Relaxed surfaces of CdIAgTe (P3m1)

Miller indices refer to the conventional cell with roughly a = 4.6 Å, c = 7.5 Å. A slab's termination, or an adsorbate's site, needn't be the most stable one. Unless it was free, the lattice is the bulk crystal's, which may come from another functional.

A (11-20) slab (7 Ag, 7 Cd, 7 I and 7 Te atoms), relaxed in r2SCAN+rVV10:
28
Lattice="7.5981 0 0 0 7.9635 0 0 0 28.1932" pbc="T T F"
Te 6.703 2.508 6.92
I 2.826 5.33 7.16
Cd 0.117 4.828 7.846
Ag 4.341 3.109 8.066
Cd 7.462 1.447 9.347
Ag 3.93 6.47 9.494
Te 6.642 6.708 9.522
I 2.808 1.247 9.553
Ag 3.967 2.684 11.734
Te 6.685 2.669 11.758
I 2.786 5.31 11.843
Cd 7.442 5.349 11.822
I 2.841 1.407 14.097
Cd 7.525 1.389 14.097
Ag 3.91 6.717 14.097
Te 6.631 6.707 14.097
I 2.786 5.31 16.35
Te 6.685 2.669 16.435
Cd 7.442 5.349 16.371
Ag 3.967 2.684 16.459
I 2.808 1.247 18.64
Ag 3.93 6.47 18.699
Te 6.642 6.708 18.671
Cd 7.462 1.447 18.846
Ag 4.341 3.109 20.127
Cd 0.117 4.828 20.347
I 2.826 5.33 21.033
Te 6.703 2.508 21.273

A (10-13) slab (7 Ag, 7 Cd, 7 I and 7 Te atoms), relaxed in r2SCAN+rVV10 with the first 12 atoms held:
28
Lattice="4.5977 0 0 2.2989 14.157 0 0 0 27.703" pbc="T T F"
Ag 2.299 7.333 11.474
Te 4.598 12.152 11.632
Cd 2.299 13.721 11.626
I 2.299 4.493 11.955
Ag 4.598 3.973 13.611
Te 2.299 8.793 13.769
Cd 4.598 10.362 13.763
I 4.598 1.133 14.092
Ag 2.299 0.613 15.748
Te 4.598 5.433 15.906
Cd 2.299 7.002 15.9
I 4.598 11.93 16.229
Te 2.299 4.682 7.232
I 2.299 10.661 7.376
Cd 4.598 5.854 8.167
Ag 2.299 13.034 8.562
Ag 4.598 11.121 9.111
Cd 2.299 2.964 9.446
Te 4.598 1.367 9.467
I 4.598 8.027 9.886
Te 2.299 2.096 17.995
Ag 2.299 11.898 18.03
Cd 4.598 3.672 18.204
I 2.299 8.79 18.209
Ag 4.598 7.308 18.89
Cd 4.598 14.067 19.731
Te 2.299 12.791 20.545
I 4.598 5.18 20.554

A (11-22) slab (7 Ag, 7 Cd, 7 I and 7 Te atoms), relaxed in r2SCAN+rVV10 with the first 10 atoms held:
28
Lattice="7.9635 0 0 0 8.8809 0 0 0 28.0424" pbc="T T F"
Te 1.327 2.16 12.542
I 2.655 6.566 12.521
Cd 6.636 2.876 12.975
Ag 5.309 7.523 13.1
Te 5.309 0.97 14.509
I 6.636 5.376 14.488
Cd 2.655 1.686 14.942
Ag 1.327 6.333 15.067
I 2.655 4.186 16.455
Te 1.327 8.661 16.475
Te 1.49 4.416 8.359
I 2.707 8.186 8.462
Ag 1.887 1.848 8.898
Cd 7.117 4.847 9.62
Ag 4.59 0.65 9.967
I 6.735 7.586 10.535
Te 5.166 3.212 10.607
Cd 2.52 4.174 10.958
Ag 1.549 8.804 11.02
Cd 6.67 0.614 16.94
Ag 5.34 5.011 17.091
Te 5.088 7.514 18.17
I 6.735 3.019 18.481
Ag 1.413 4.092 19.134
Cd 2.437 8.351 19.107
Cd 7.179 6.735 19.611
I 2.866 1.941 20.279
Te 1.535 6.288 20.754

A (11-21) slab (14 Ag, 14 Cd, 14 I and 14 Te atoms), relaxed in r2SCAN+rVV10 with the first 26 atoms held:
56
Lattice="8.8809 0 0 1.74 14.2365 0 0 0 29.8025" pbc="T T F"
I 7.757 5.375 11.601
I 4.186 12.494 11.601
Ag 1.023 3.483 11.925
Ag 6.333 10.601 11.925
Te 3.35 4.65 12.712
Te 8.661 11.768 12.712
Cd 6.446 0.264 12.955
Cd 2.876 7.382 12.955
I 8.947 1.518 13.801
I 5.376 8.636 13.801
Ag 7.523 6.743 14.125
Ag 3.953 13.862 14.125
Te 4.54 0.792 14.913
Te 0.97 7.911 14.913
Cd 4.066 3.524 15.155
Cd 9.377 10.643 15.155
I 6.566 4.779 16.001
I 2.996 11.897 16.001
Ag 8.714 2.886 16.325
Ag 5.143 10.004 16.325
Te 2.16 4.053 17.113
Te 7.47 11.171 17.113
Cd 1.686 6.785 17.355
Cd 6.996 13.903 17.355
I 7.757 0.921 18.202
I 4.186 8.039 18.202
I 4.934 12.924 7.079
Te 4.868 5.224 8.025
Te 9.968 12.169 8.038
Ag 7.313 12.253 8.099
Ag 2.792 3.82 8.817
Cd 7.459 0.265 9.1
Cd 4.094 7.53 9.181
I 6.329 9.372 9.285
I 1.086 1.887 9.522
Ag 5.294 14.188 9.48
Ag 8.313 7.868 10.458
Te 5.546 1.464 10.576
Te 2.031 8.602 10.579
Cd 5.222 4.291 10.651
Cd 1.649 11.419 10.653
Ag 6.316 6.1 18.548
Ag 2.75 13.128 18.631
Te 8.58 7.492 19.179
Te 3.317 0.197 19.269
Cd 2.899 2.955 19.641
Cd 8.032 10.289 19.736
Ag 4.159 10.39 19.897
I 5.44 4.178 20.382
I 1.645 11.434 20.564
Cd 9.114 5.357 20.681
Ag 7.692 2.341 20.78
Cd 6.474 13.207 21.335
Te 6.152 10.529 21.704
Te 1.186 3.207 21.839
I 6.5 0.558 22.674

A (10-10) slab (12 Ag, 12 Cd, 12 I and 12 Te atoms), relaxed in r2SCAN+rVV10 with the first 24 atoms held:
48
Lattice="7.5981 0 0 0 13.7932 0 0 0 31.6543" pbc="T T F"
Ag 3.978 2.299 12.509
Te 6.698 2.299 12.509
Ag 3.978 6.897 12.509
Te 6.698 6.897 12.509
Ag 3.978 11.494 12.509
Te 6.698 11.494 12.509
I 2.859 2.299 15.164
Cd 7.535 2.299 15.164
I 2.859 6.897 15.164
Cd 7.535 6.897 15.164
I 2.859 11.494 15.164
Cd 7.535 11.494 15.164
Ag 3.978 0 16.491
Te 6.698 0 16.491
Ag 3.978 4.598 16.491
Te 6.698 4.598 16.491
Ag 3.978 9.195 16.491
Te 6.698 9.195 16.491
I 2.859 0 19.145
Cd 7.535 0 19.145
I 2.859 4.598 19.145
Cd 7.535 4.598 19.145
I 2.859 9.195 19.145
Cd 7.535 9.195 19.145
I 2.802 11.493 7.317
Cd 0 11.494 8.151
Te 6.807 0.28 8.401
Te 6.806 8.915 8.396
Ag 4.414 9.961 9.024
Ag 4.415 13.023 9.022
I 3.019 4.598 11.018
Cd 7.437 9.213 11.051
Cd 7.444 13.776 11.055
I 2.822 0.012 11.278
I 2.82 9.183 11.278
Cd 0.384 4.598 11.829
Ag 4.491 2.298 19.583
Ag 3.901 6.909 20.536
Te 6.636 6.896 20.454
Ag 3.904 11.484 20.532
Te 6.638 11.494 20.456
Te 6.931 2.299 20.628
Cd 0.145 7.485 22.879
Cd 0.145 10.895 22.879
I 2.856 6.767 23.184
I 2.858 11.609 23.183
Ag 4.311 9.188 23.416
Te 6.688 9.19 24.721

A (0001) slab (6 Ag, 6 Cd, 6 I and 6 Te atoms), relaxed in r2SCAN+rVV10 with the first 9 atoms held:
24
Lattice="7.9635 0 0 3.9818 6.8966 0 0 0 29.5962" pbc="T T F"
Cd 2.655 0 11.876
Cd 6.636 2.299 11.876
Cd 2.655 4.598 11.876
I 2.655 0 14.798
I 6.636 2.299 14.798
I 2.655 4.598 14.798
Ag 5.309 0 15.917
Ag 1.327 2.299 15.917
Ag 5.309 4.598 15.917
I 2.655 0 6.98
I 2.655 4.598 6.98
Ag 2.109 2.299 8.446
Ag 4.918 5.275 8.446
Ag 8.9 6.219 8.446
Te 1.335 2.299 11.035
Te 5.305 4.605 11.035
Te 9.287 6.89 11.035
Te 5.38 0.122 18.646
Te 9.15 2.299 18.646
Te 5.38 4.475 18.646
Cd 2.655 0 18.945
Cd 2.655 4.598 18.945
Cd 6.636 2.299 20.031
I 6.636 2.299 22.674
